Relaxed structures: I4/mcm Ta2Si(112) on P63/mmc Ru(0001)

2 cells of Ta2Si(112) on 13 of Ru(0001), with [1-31] along [7-5-20]; the film is strained by −3.1% and −3.2% in the plane and +2.2% along its normal. The learned potential PET-MAD placed the film on the substrate, for up to three pairs of terminations. DFT then relaxed up to 6 Å on each side of the interface, with the rest of the substrate held and the rest of the film rigid, and the same atoms of each slab alone.

The interface (78 Ru, 24 Si and 48 Ta atoms), relaxed in r2SCAN+rVV10:
150
Lattice="-2.6992 9.3502 0 -6.7479 -7.0126 0 0 0 38.4" pbc="T T F"
Ru -6.747 -5.455 7.04
Ru -5.397 -3.118 7.04
Ru -6.747 -0.78 7.04
Ru -4.048 -0.78 7.04
Ru -1.349 -0.78 7.04
Ru -8.097 1.557 7.04
Ru -5.397 1.557 7.04
Ru -2.698 1.557 7.04
Ru -6.747 3.895 7.04
Ru -4.048 3.895 7.04
Ru -1.349 3.895 7.04
Ru -5.397 6.232 7.04
Ru -2.698 6.232 7.04
Ru -6.748 -3.896 9.092
Ru -4.049 -3.896 9.092
Ru -8.097 -1.558 9.092
Ru -5.398 -1.558 9.092
Ru -2.699 -1.558 9.092
Ru -6.748 0.78 9.092
Ru -4.049 0.78 9.092
Ru -1.349 0.78 9.092
Ru -8.097 3.117 9.092
Ru -5.398 3.117 9.092
Ru -2.699 3.117 9.092
Ru -4.049 5.455 9.092
Ru -2.699 7.792 9.092
Ru -6.749 -5.455 11.244
Ru -5.399 -3.118 11.244
Ru -6.749 -0.78 11.244
Ru -4.049 -0.78 11.244
Ru -1.35 -0.78 11.244
Ru -8.098 1.557 11.244
Ru -5.399 1.557 11.244
Ru -2.7 1.557 11.244
Ru -6.749 3.895 11.244
Ru -4.049 3.895 11.244
Ru -1.35 3.895 11.244
Ru -5.399 6.232 11.244
Ru -2.7 6.232 11.244
Ru -6.751 -3.893 13.39
Ru -4.035 -3.885 13.378
Ru -8.096 -1.531 13.398
Ru -5.403 -1.546 13.373
Ru -2.688 -1.543 13.397
Ru -6.752 0.785 13.384
Ru -4.042 0.796 13.373
Ru -1.343 0.778 13.382
Ru -8.101 3.12 13.395
Ru -5.391 3.14 13.372
Ru -2.698 3.133 13.385
Ru -4.035 5.476 13.387
Ru -2.704 7.794 13.398
Ru -5.386 -3.122 15.443
Ru -2.681 1.547 15.45
Ru -6.751 -5.483 15.527
Ru -6.747 -0.788 15.499
Ru -4.065 -0.754 15.484
Ru -8.11 1.547 15.489
Ru -5.384 1.593 15.469
Ru -6.765 3.88 15.486
Ru -4.051 3.937 15.459
Ru -1.336 3.921 15.503
Ru -5.379 6.24 15.487
Ru -1.326 -0.79 15.569
Ru -2.696 6.236 15.636
Ru -4.076 -3.915 17.537
Ru -6.697 0.823 17.55
Ru -2.728 3.122 17.521
Ru -6.619 -3.953 17.574
Ru -5.471 -1.658 17.584
Ru -2.764 -1.575 17.589
Ru -4.02 0.937 17.551
Ru -5.389 3.168 17.566
Ru -8.047 -1.531 17.716
Ru -1.424 0.775 17.684
Ru -8.096 3.085 17.713
Ru -4.061 5.502 17.737
Ru -2.666 7.787 17.76
Ta -4.567 -0.367 19.535
Si -3.785 -2.788 19.646
Ta -1.245 3.184 19.617
Si -3.836 3.68 19.624
Si -7.114 0.027 19.742
Si -0.369 0.725 19.777
Ta -4.982 -4.965 19.973
Ta -1.661 -1.464 19.955
Ta -5.904 2.255 19.95
Ta -2.556 5.872 20.039
Ta -2.892 1.315 20.627
Ta -6.225 -2.242 20.684
Ta -8.443 1.584 21.378
Ta -5.09 5.146 21.385
Ta -3.628 -1.445 22.144
Si -4.493 2.747 22.115
Ta -6.983 -4.937 22.172
Si -4.749 -3.705 22.202
Si -7.838 -0.784 22.16
Si -1.389 -0.168 22.164
Ta -5.632 0.457 22.177
Ta -2.285 3.951 22.155
Ta -6.86 3.271 22.903
Ta -3.476 6.793 22.907
Ta -2.922 1.312 23.635
Ta -6.28 -2.215 23.656
Si -5.649 -4.573 24.405
Ta -3.418 -3.322 24.401
Si -2.284 -1.052 24.387
Ta -0.05 0.173 24.389
Ta -7.518 0.605 24.388
Si -5.293 1.844 24.388
Ta -4.141 4.113 24.387
Si -1.918 5.345 24.385
Ta -4.682 -0.528 25.148
Ta -1.308 2.978 25.148
Ta -6.803 3.32 25.904
Ta -3.429 6.826 25.904
Si -6.487 -5.463 26.624
Ta -5.356 -3.176 26.613
Si -3.113 -1.957 26.624
Ta -7.286 -1.32 26.612
Ta -1.982 0.33 26.613
Si -6.157 0.971 26.628
Ta -3.912 2.186 26.612
Si -2.784 4.478 26.628
Ta -8.56 1.508 27.319
Ta -5.186 5.014 27.319
Ta -4.554 -0.41 28.099
Ta -1.18 3.096 28.099
Ta -5.101 -5.079 28.844
Si -3.979 -2.82 28.798
Ta -1.727 -1.573 28.844
Si -6.985 0.074 28.792
Si -0.605 0.686 28.798
Ta -5.823 2.369 28.84
Si -3.611 3.58 28.792
Ta -2.449 5.876 28.84
Ta -6.324 -2.248 29.678
Ta -2.95 1.259 29.678
Ta -8.477 1.585 30.266
Ta -5.103 5.091 30.266
Ta -6.937 -4.857 30.877
Ta -3.563 -1.351 30.877
Ta -5.547 0.54 30.877
Ta -2.173 4.046 30.877
Si -4.766 -3.606 31.305
Si -7.747 -0.756 31.313
Si -1.392 -0.1 31.305
Si -4.373 2.751 31.313
Ta -6.84 3.297 31.477
Ta -3.467 6.803 31.477

The strained slab of I4/mcm Ta2Si(112) alone (24 Si and 48 Ta atoms), relaxed in r2SCAN+rVV10:
72
Lattice="-2.6992 9.3502 0 -6.7479 -7.0126 0 0 0 25.6" pbc="T T F"
Ta -4.482 -0.334 6.817
Ta -1.108 3.173 6.818
Si -3.86 -2.777 6.976
Si -6.953 0.184 6.969
Si -0.487 0.729 6.977
Si -3.579 3.69 6.97
Ta -5.071 -5.03 7.366
Ta -1.696 -1.524 7.367
Ta -5.808 2.416 7.397
Ta -2.433 5.922 7.397
Ta -6.201 -2.129 7.979
Ta -2.828 1.377 7.979
Ta -8.396 1.673 8.579
Ta -5.022 5.179 8.579
Ta -6.917 -4.873 9.432
Ta -3.544 -1.367 9.432
Ta -5.546 0.555 9.42
Ta -2.172 4.061 9.42
Si -4.674 -3.624 9.466
Si -7.76 -0.656 9.472
Si -1.3 -0.117 9.467
Si -4.386 2.85 9.472
Ta -6.794 3.339 10.189
Ta -3.42 6.845 10.189
Ta -6.206 -2.126 10.94
Ta -2.832 1.38 10.94
Ta -6.714 -6.763 11.682
Si -5.569 -4.495 11.678
Ta -3.34 -3.256 11.682
Si -2.195 -0.988 11.678
Ta -7.44 0.689 11.681
Si -5.217 1.92 11.672
Ta -4.066 4.196 11.681
Si -1.843 5.426 11.672
Ta -4.594 -0.446 12.427
Ta -1.22 3.061 12.427
Ta -6.716 3.402 13.184
Ta -3.342 6.908 13.184
Si -6.399 -5.381 13.903
Ta -5.268 -3.094 13.892
Si -3.025 -1.875 13.903
Ta -7.198 -1.238 13.891
Ta -1.894 0.412 13.892
Si -6.07 1.054 13.908
Ta -3.824 2.268 13.891
Si -2.696 4.56 13.908
Ta -8.472 1.59 14.598
Ta -5.098 5.096 14.598
Ta -4.466 -0.328 15.378
Ta -1.092 3.179 15.378
Ta -5.013 -4.997 16.123
Si -3.891 -2.738 16.077
Ta -1.639 -1.491 16.123
Si -6.897 0.156 16.071
Si -0.517 0.769 16.077
Ta -5.735 2.451 16.12
Si -3.523 3.662 16.071
Ta -2.361 5.958 16.12
Ta -6.237 -2.165 16.957
Ta -2.863 1.341 16.957
Ta -8.39 1.667 17.545
Ta -5.016 5.173 17.545
Ta -6.85 -4.775 18.156
Ta -3.476 -1.269 18.156
Ta -5.459 0.622 18.156
Ta -2.085 4.128 18.156
Si -4.678 -3.524 18.584
Si -7.659 -0.673 18.592
Si -1.304 -0.018 18.584
Si -4.285 2.833 18.592
Ta -6.753 3.379 18.756
Ta -3.379 6.886 18.756

The interface (78 Ru, 24 Si and 48 Ta atoms), relaxed in r2SCAN+rVV10:
150
Lattice="-2.6992 9.3502 0 -6.7479 -7.0126 0 0 0 38.4" pbc="T T F"
Ru -6.747 -5.455 6.744
Ru -5.397 -3.118 6.744
Ru -6.747 -0.78 6.744
Ru -4.048 -0.78 6.744
Ru -1.349 -0.78 6.744
Ru -8.097 1.557 6.744
Ru -5.397 1.557 6.744
Ru -2.698 1.557 6.744
Ru -6.747 3.895 6.744
Ru -4.048 3.895 6.744
Ru -1.349 3.895 6.744
Ru -5.397 6.232 6.744
Ru -2.698 6.232 6.744
Ru -6.748 -3.896 8.796
Ru -4.049 -3.896 8.796
Ru -8.097 -1.558 8.796
Ru -5.398 -1.558 8.796
Ru -2.699 -1.558 8.796
Ru -6.748 0.78 8.796
Ru -4.049 0.78 8.796
Ru -1.349 0.78 8.796
Ru -8.097 3.117 8.796
Ru -5.398 3.117 8.796
Ru -2.699 3.117 8.796
Ru -4.049 5.455 8.796
Ru -2.699 7.792 8.796
Ru -6.749 -5.455 10.948
Ru -5.399 -3.118 10.948
Ru -6.749 -0.78 10.948
Ru -4.049 -0.78 10.948
Ru -1.35 -0.78 10.948
Ru -8.098 1.557 10.948
Ru -5.399 1.557 10.948
Ru -2.7 1.557 10.948
Ru -6.749 3.895 10.948
Ru -4.049 3.895 10.948
Ru -1.35 3.895 10.948
Ru -5.399 6.232 10.948
Ru -2.7 6.232 10.948
Ru -6.747 -3.879 13.086
Ru -4.049 -3.884 13.08
Ru -8.1 -1.55 13.094
Ru -5.404 -1.538 13.093
Ru -2.688 -1.549 13.089
Ru -6.753 0.778 13.103
Ru -4.046 0.792 13.104
Ru -1.358 0.786 13.094
Ru -8.101 3.12 13.081
Ru -5.416 3.11 13.082
Ru -2.691 3.119 13.07
Ru -4.053 5.466 13.1
Ru -2.706 7.8 13.091
Ru -6.769 -5.442 15.178
Ru -5.36 -3.12 15.192
Ru -4.017 -0.77 15.191
Ru -1.329 -0.752 15.227
Ru -8.109 1.537 15.197
Ru -5.402 1.512 15.213
Ru -2.686 1.566 15.223
Ru -4.052 3.837 15.158
Ru -6.76 3.947 15.166
Ru -1.374 3.911 15.173
Ru -5.459 6.241 15.184
Ru -2.689 6.251 15.22
Ru -6.778 -0.792 15.256
Ru -6.727 -3.809 17.24
Ru -5.48 3.1 17.212
Ru -8.11 3.156 17.214
Ru -4.133 5.369 17.157
Ru -2.634 -1.569 17.333
Ru -5.339 -1.524 17.285
Ru -2.679 3.156 17.331
Ru -8.183 -1.613 17.444
Ru -6.802 0.737 17.374
Ru -1.348 0.749 17.417
Ru -4.061 0.782 17.379
Ru -2.714 7.818 17.359
Ru -3.998 -3.983 18.119
Si -2.633 1.772 19.292
Si -7.039 2.825 19.294
Ta -6.522 -5.076 19.419
Si -3.669 -1.768 19.38
Si -8.008 -0.239 19.398
Ta -6.138 -2.336 19.52
Ta -4.479 3.58 19.467
Ta -3.823 6.22 19.454
Ta -5.415 0.675 19.642
Ta -1.516 -0.392 20.07
Ta -1.883 4.127 20.707
Ta -6.634 5.223 20.791
Si -5.874 2.86 21.538
Si -6.94 -1.065 21.558
Si -1.18 1.755 21.584
Si -4.951 6.986 21.633
Ta -3.679 1.626 21.719
Ta -8.416 2.8 21.675
Ta -4.401 -1.064 21.752
Ta -2.42 7.159 21.762
Ta -6.212 -3.499 22.339
Ta -4.115 4.652 22.338
Ta -1.716 -0.302 23.118
Ta -6.411 0.889 23.095
Si -6.739 -5.561 23.846
Ta -8.277 -1.606 23.835
Ta -2.174 2.746 23.845
Ta -6.899 3.922 23.825
Ta -3.561 -2.777 23.858
Si -5.756 -1.467 23.884
Si -4.718 2.634 23.862
Si -3.721 6.708 23.898
Ta -3.982 0.277 24.601
Ta -8.706 1.446 24.601
Ta -6.262 -3.518 25.358
Ta -4.238 4.664 25.358
Si -4.536 -1.775 26.087
Ta -1.999 -1.639 26.093
Ta -6.722 -0.47 26.093
Ta -1.321 1.022 26.092
Ta -6.044 2.191 26.092
Si -3.507 2.331 26.099
Si -8.231 3.5 26.099
Si -2.512 6.407 26.087
Ta -1.767 4.065 26.786
Ta -6.491 5.234 26.786
Ta -4.124 0.303 27.591
Ta -8.847 1.472 27.591
Ta -6.58 -4.848 28.299
Ta -5.923 -2.178 28.301
Si -3.364 -2.014 28.301
Si -8.088 -0.845 28.301
Si -2.367 2 28.301
Si -7.091 3.168 28.301
Ta -4.556 3.333 28.299
Ta -3.899 6.004 28.301
Ta -1.62 -0.316 29.073
Ta -6.343 0.853 29.073
Ta -1.903 4.096 29.668
Ta -6.627 5.265 29.668
Ta -4.43 -1.037 30.515
Ta -3.767 1.634 30.519
Ta -8.491 2.803 30.519
Ta -2.406 7.145 30.515
Si -6.992 -1.262 30.649
Si -1.202 1.856 30.639
Si -5.926 3.025 30.639
Si -4.968 6.919 30.649
Ta -6.062 -3.556 31.002
Ta -4.037 4.626 31.002
Ta -1.681 -0.297 31.752
Ta -6.404 0.872 31.752

The strained slab of I4/mcm Ta2Si(112) alone (24 Si and 48 Ta atoms), relaxed in r2SCAN+rVV10:
72
Lattice="-2.6992 9.3502 0 -6.7479 -7.0126 0 0 0 25.6" pbc="T T F"
Si -3.418 -1.951 6.538
Si -8.142 -0.782 6.538
Si -2.453 1.937 6.537
Si -7.177 3.106 6.537
Ta -6.616 -4.812 6.828
Ta -5.976 -2.218 6.827
Ta -4.592 3.369 6.828
Ta -3.952 5.964 6.827
Ta -1.607 -0.336 7.516
Ta -6.33 0.832 7.516
Ta -3.978 -4.091 7.969
Ta -1.954 4.091 7.969
Si -2.327 -2.364 8.9
Si -7.051 -1.195 8.9
Ta -4.5 -1.047 8.873
Ta -3.835 1.641 8.869
Si -1.299 1.793 8.9
Ta -8.559 2.81 8.869
Si -6.023 2.962 8.9
Ta -2.476 7.135 8.873
Ta -6.227 -3.534 9.612
Ta -4.202 4.647 9.612
Ta -1.818 -0.286 10.369
Ta -6.542 0.883 10.369
Si -6.834 -5.563 11.096
Ta -3.636 -2.762 11.086
Si -5.818 -1.457 11.103
Si -4.809 2.618 11.096
Ta -2.272 2.754 11.09
Ta -6.996 3.923 11.09
Ta -1.612 5.419 11.086
Si -3.793 6.724 11.103
Ta -4.077 0.283 11.839
Ta -8.8 1.451 11.839
Ta -6.357 -3.512 12.596
Ta -4.332 4.669 12.596
Si -5.626 -5.845 13.337
Si -4.631 -1.769 13.325
Ta -2.093 -1.633 13.331
Ta -6.817 -0.464 13.331
Ta -1.415 1.027 13.33
Ta -6.139 2.196 13.33
Si -3.602 2.336 13.337
Si -2.606 6.412 13.325
Ta -1.862 4.071 14.024
Ta -6.585 5.239 14.024
Ta -4.218 0.308 14.829
Ta -8.942 1.477 14.829
Ta -6.675 -4.843 15.537
Ta -6.018 -2.172 15.539
Si -3.458 -2.008 15.539
Si -8.182 -0.839 15.539
Si -2.462 2.005 15.539
Si -7.185 3.174 15.539
Ta -4.65 3.338 15.537
Ta -3.993 6.009 15.539
Ta -1.714 -0.31 16.311
Ta -6.438 0.859 16.311
Ta -4.022 -4.08 16.907
Ta -1.998 4.102 16.907
Ta -4.525 -1.031 17.753
Ta -3.861 1.639 17.757
Ta -8.585 2.808 17.757
Ta -2.5 7.15 17.753
Si -2.363 -2.425 17.887
Si -7.086 -1.257 17.887
Si -1.297 1.862 17.877
Si -6.02 3.031 17.877
Ta -6.156 -3.55 18.24
Ta -4.132 4.631 18.24
Ta -1.775 -0.291 18.99
Ta -6.499 0.877 18.99

The interface (78 Ru, 24 Si and 48 Ta atoms), relaxed in r2SCAN+rVV10:
150
Lattice="-2.6992 9.3502 0 -6.7479 -7.0126 0 0 0 38.4" pbc="T T F"
Ru -6.747 -5.455 6.933
Ru -5.397 -3.118 6.933
Ru -6.747 -0.78 6.933
Ru -4.048 -0.78 6.933
Ru -1.349 -0.78 6.933
Ru -8.097 1.557 6.933
Ru -5.397 1.557 6.933
Ru -2.698 1.557 6.933
Ru -6.747 3.895 6.933
Ru -4.048 3.895 6.933
Ru -1.349 3.895 6.933
Ru -5.397 6.232 6.933
Ru -2.698 6.232 6.933
Ru -6.748 -3.896 8.985
Ru -4.049 -3.896 8.985
Ru -8.097 -1.558 8.985
Ru -5.398 -1.558 8.985
Ru -2.699 -1.558 8.985
Ru -6.748 0.78 8.985
Ru -4.049 0.78 8.985
Ru -1.349 0.78 8.985
Ru -8.097 3.117 8.985
Ru -5.398 3.117 8.985
Ru -2.699 3.117 8.985
Ru -4.049 5.455 8.985
Ru -2.699 7.792 8.985
Ru -6.749 -5.455 11.136
Ru -5.399 -3.118 11.136
Ru -6.749 -0.78 11.136
Ru -4.049 -0.78 11.136
Ru -1.35 -0.78 11.136
Ru -8.098 1.557 11.136
Ru -5.399 1.557 11.136
Ru -2.7 1.557 11.136
Ru -6.749 3.895 11.136
Ru -4.049 3.895 11.136
Ru -1.35 3.895 11.136
Ru -5.399 6.232 11.136
Ru -2.7 6.232 11.136
Ru -4.048 -3.897 13.246
Ru -6.748 -3.881 13.284
Ru -8.108 -1.549 13.276
Ru -5.396 -1.529 13.268
Ru -2.699 -1.548 13.271
Ru -6.746 0.81 13.284
Ru -4.051 0.801 13.287
Ru -1.364 0.808 13.268
Ru -8.096 3.126 13.282
Ru -5.406 3.133 13.295
Ru -2.703 3.123 13.274
Ru -4.045 5.469 13.258
Ru -2.678 7.809 13.274
Ru -5.363 -3.101 15.34
Ru -1.293 -0.762 15.288
Ru -6.776 -0.74 15.331
Ru -5.397 6.197 15.343
Ru -6.759 -5.469 15.391
Ru -4.029 -0.755 15.385
Ru -2.757 1.599 15.437
Ru -6.775 3.895 15.418
Ru -4.003 3.894 15.379
Ru -1.399 3.897 15.373
Ru -2.703 6.266 15.415
Ru -8.108 1.562 15.461
Ru -5.401 1.56 15.453
Ru -6.745 -3.769 17.376
Ru -5.516 -1.587 17.406
Ru -2.408 -1.636 17.354
Ru -1.525 0.648 17.43
Ru -4.081 -3.898 17.496
Ru -8.034 -1.595 17.481
Ru -6.813 0.697 17.529
Ru -5.323 3.21 17.47
Ru -4.037 5.404 17.501
Ru -4.089 0.753 17.641
Ru -7.897 3.091 17.692
Ru -2.591 7.828 18.046
Ru -2.706 3.056 18.185
Ta -7.131 -5.31 19.197
Ta -3.809 -1.845 19.195
Ta -5.85 2.012 19.623
Ta -2.573 5.541 19.69
Ta -6.553 -2.561 20.054
Ta -7.127 4.707 20.142
Ta -3.147 0.905 20.209
Si -8.266 2.391 20.213
Ta -1.151 -1.07 20.292
Si -5.385 -0.327 20.339
Si -4.936 5.95 20.374
Si -1.973 3.179 20.462
Ta -7.723 0.145 21.121
Ta -4.369 3.62 21.154
Ta -7.061 -5.342 21.899
Ta -3.731 -1.782 21.938
Si -6.14 -1.303 22.54
Ta -5.006 0.986 22.633
Si -9.212 1.639 22.587
Si -2.747 2.197 22.574
Ta -6.992 2.883 22.587
Ta -1.619 4.502 22.642
Si -5.864 5.17 22.573
Ta -3.619 6.381 22.622
Ta -5.521 -3.633 23.349
Ta -2.127 -0.133 23.36
Ta -7.642 0.201 24.079
Ta -4.277 3.715 24.075
Ta -6.186 -6.33 24.845
Ta -2.812 -2.824 24.845
Ta -4.804 -0.934 24.844
Ta -1.43 2.572 24.844
Si -6.665 4.257 24.839
Si -3.292 7.763 24.839
Si -7.025 -2.168 24.851
Si -3.651 1.339 24.851
Ta -6.039 1.895 25.582
Ta -2.666 5.401 25.582
Ta -5.462 -3.608 26.339
Ta -2.088 -0.102 26.339
Si -7.842 -3.047 27.051
Ta -6.708 -0.758 27.055
Si -4.468 0.459 27.051
Ta -8.649 1.108 27.055
Ta -3.334 2.748 27.055
Si -7.521 3.395 27.056
Ta -5.275 4.614 27.055
Si -4.147 6.902 27.056
Ta -3.845 -1.915 27.776
Ta -0.472 1.592 27.776
Ta -5.91 2.014 28.511
Ta -2.537 5.52 28.511
Si -5.343 -0.391 29.237
Si -8.337 2.49 29.236
Si -1.969 3.116 29.237
Si -4.963 5.996 29.236
Ta -4.489 -4.57 29.256
Ta -6.468 -2.664 29.257
Ta -1.115 -1.063 29.256
Ta -3.094 0.842 29.257
Ta -7.669 0.187 30.11
Ta -4.295 3.693 30.11
Ta -7.015 -5.213 30.654
Ta -3.641 -1.707 30.654
Ta -4.966 1.091 31.294
Ta -6.873 2.919 31.294
Ta -1.592 4.597 31.294
Ta -3.499 6.425 31.294
Si -6.024 -1.28 31.565
Si -9.201 1.769 31.566
Si -2.65 2.226 31.565
Si -5.827 5.276 31.566

The strained slab of I4/mcm Ta2Si(112) alone (24 Si and 48 Ta atoms), relaxed in r2SCAN+rVV10:
72
Lattice="-2.6992 9.3502 0 -6.7479 -7.0126 0 0 0 25.6" pbc="T T F"
Ta -7.152 -5.267 6.564
Ta -3.78 -1.762 6.564
Ta -5.834 2.165 7.292
Ta -2.46 5.671 7.292
Si -5.4 -0.269 7.645
Si -8.279 2.536 7.635
Si -2.026 3.237 7.645
Si -4.905 6.043 7.635
Ta -4.491 -4.48 7.79
Ta -6.495 -2.59 7.785
Ta -1.117 -0.973 7.79
Ta -3.121 0.917 7.785
Ta -7.675 0.275 8.616
Ta -4.301 3.781 8.616
Ta -7.084 -5.207 9.245
Ta -3.71 -1.701 9.245
Si -6.111 -1.212 10.004
Ta -4.99 1.066 10.037
Si -9.222 1.769 10.016
Si -2.737 2.294 10.004
Ta -6.992 2.978 10.03
Ta -1.616 4.572 10.037
Si -5.848 5.275 10.016
Ta -3.618 6.485 10.03
Ta -5.514 -3.553 10.767
Ta -2.14 -0.046 10.767
Ta -7.637 0.305 11.51
Ta -4.263 3.811 11.51
Ta -6.176 -6.229 12.27
Ta -2.802 -2.723 12.27
Si -7.015 -2.067 12.276
Ta -4.794 -0.833 12.269
Si -3.641 1.44 12.276
Ta -1.42 2.673 12.269
Si -6.655 4.358 12.264
Si -3.281 7.864 12.264
Ta -6.029 1.996 13.007
Ta -2.655 5.502 13.007
Ta -5.452 -3.507 13.764
Ta -2.078 0 13.764
Si -7.832 -2.946 14.476
Ta -6.698 -0.657 14.479
Si -4.458 0.56 14.476
Ta -8.639 1.209 14.48
Ta -3.324 2.849 14.479
Si -7.511 3.496 14.481
Ta -5.265 4.715 14.48
Si -4.137 7.003 14.481
Ta -7.209 -5.32 15.201
Ta -3.835 -1.814 15.201
Ta -5.9 2.115 15.935
Ta -2.526 5.621 15.935
Ta -4.479 -4.468 16.68
Ta -6.458 -2.563 16.682
Ta -1.105 -0.962 16.68
Si -5.333 -0.29 16.662
Ta -3.084 0.943 16.682
Si -8.327 2.591 16.66
Si -1.959 3.217 16.662
Si -4.953 6.098 16.66
Ta -7.659 0.288 17.535
Ta -4.285 3.794 17.535
Ta -7.005 -5.112 18.078
Ta -3.631 -1.606 18.078
Ta -4.956 1.192 18.718
Ta -6.863 3.02 18.718
Ta -1.582 4.698 18.718
Ta -3.489 6.526 18.718
Si -6.014 -1.179 18.99
Si -9.191 1.87 18.991
Si -2.64 2.327 18.99
Si -5.817 5.377 18.991
